NaGaF4 (I-4m2)

This crystal was modelled from CsGaF4 (I-4m2; itself a randomly generated crystal) by replacing Cs by Na.

Our DFT code relaxed the cell in PBE, with our DFT code's soft PAW datasets, plane waves to 420 eV, Gaussian smearing of 0.02 eV. That geometry also served for the hybrid HSE06@PBE (GPAW). A copy was also relaxed with the machine-learned potential PET-MAD-S 1.6 and revPBE (GPAW).

Computing times, on virtual CPUs of a shared Intel Xeon (Granite Rapids) server
Method | k-points | One run
PBE (our DFT code) | 7×7×7 | not given
revPBE (GPAW) | 7×7×7 | 64 s on 2 CPUs
HSE06@PBE (GPAW) | 4×4×4 | 1.7 min on 2 CPUs
PET-MAD-S 1.6 | n/a | under 1 s on 1 CPU
One run is the wall time to compute the 6-atom cell from scratch, at fixed geometry with those k-points, plus any analysis of its bands, orbitals and charges, which differs between methods.

A machine-learned potential finds that this structure, once disturbed, distorts and gains at least 84 meV per atom.

data_NaGaF4
_symmetry_space_group_name_H-M 'I-4m2'
_symmetry_Int_Tables_number 119
_cell_length_a 7.157
_cell_length_b 7.157
_cell_length_c 3.308
_cell_angle_alpha 90
_cell_angle_beta 90
_cell_angle_gamma 90
loop_
_atom_site_label
_atom_site_fract_x
_atom_site_fract_y
_atom_site_fract_z
F1 0.2243 0 0.2463
Ga1 0 0 0.5
Na1 0 0.5 0.25

Na has 8 F at 2.57 to 2.58 Å; Ga has 4 F at 1.81 Å.

At 0 K, PBE finds it unstable, with imaginary vibration at the zone centre (down to 63i cm⁻¹).

Property | PBE | HSE06@PBE | PET-MAD-S 1.6 | revPBE
Band gap (eV) | 4.65 | 6.89 | n/a | 4.42
Formation energy (eV/atom) | −2.574 | n/a | −2.843 | −2.454
Volume per atom (Å³) | 14.12 | n/a | 12.81 | 14.98
Harmonic-mean electron mass (m_e) | 0.619 | n/a | n/a | 0.674
Harmonic-mean hole mass (m_e) | 2.94 | n/a | n/a | 3.28
Mean electronic permittivity | 2.02 | n/a | n/a | n/a

In PBE the gap is direct; the valence edge is mainly F p; the conduction edge is mainly Na s and Ga s.